Relaxed point defects in Sc4GeTe4 (C2/m)

Each is one defect in a periodic cell, named by the atoms that it adds and removes. Nearby atoms may have rearranged, and its site needn't be the most stable one. Unless it was free, the lattice is the bulk crystal's, which may come from another functional.

One Sc vacancy (Ge6Sc23Te24), relaxed in r2SCAN+rVV10:
53
Lattice="1.7491 6.088 8.6577 0 12.1761 0 -13.5959 24.3522 -0.0225" pbc="T T T"
Ge -6.812 14.269 -0.001
Ge -6.812 22.259 -0.001
Ge -6.773 18.264 0.093
Sc -1.631 6.088 0.797
Sc -1.659 10.146 0.799
Sc -1.659 14.206 0.799
Sc -8.586 20.268 0.836
Sc -8.586 28.436 0.836
Te -7.545 24.352 1.52
Te -10.524 22.28 1.723
Te -10.524 26.424 1.723
Te -3.611 12.176 1.78
Te -3.635 16.275 1.776
Te -3.635 20.253 1.776
Te -10.505 30.44 1.76
Sc -5.515 14.283 2.455
Sc -5.515 22.245 2.455
Sc -12.489 28.391 2.497
Sc -12.489 32.489 2.497
Sc -12.436 36.528 2.475
Sc -5.678 18.264 2.591
Te -0.69 6.088 3.512
Te -0.683 10.168 3.506
Te -0.683 14.184 3.506
Te -7.465 20.381 3.471
Te -7.465 28.323 3.471
Te -11.185 36.528 5.145
Te -4.496 14.168 5.211
Te -4.423 18.264 5.222
Te -4.496 22.36 5.211
Te -11.198 28.415 5.151
Te -11.198 32.465 5.151
Sc 0.621 10.136 6.146
Sc 0.621 14.216 6.146
Sc -6.307 20.25 6.137
Sc -6.307 28.454 6.137
Sc 0.605 6.088 6.152
Sc -6.177 24.352 6.41
Te -1.392 12.176 6.934
Te -1.405 16.228 6.921
Te -1.405 20.299 6.921
Te -8.212 22.351 6.878
Te -8.212 26.353 6.878
Te -8.191 30.44 6.952
Sc -10.154 28.433 7.846
Sc -10.154 32.447 7.846
Sc -3.359 18.264 7.907
Sc -3.295 22.345 7.888
Sc -3.295 26.359 7.888
Sc -10.195 36.528 7.851
Ge 1.738 10.142 8.65
Ge 1.738 14.21 8.65
Ge 1.735 18.264 8.655
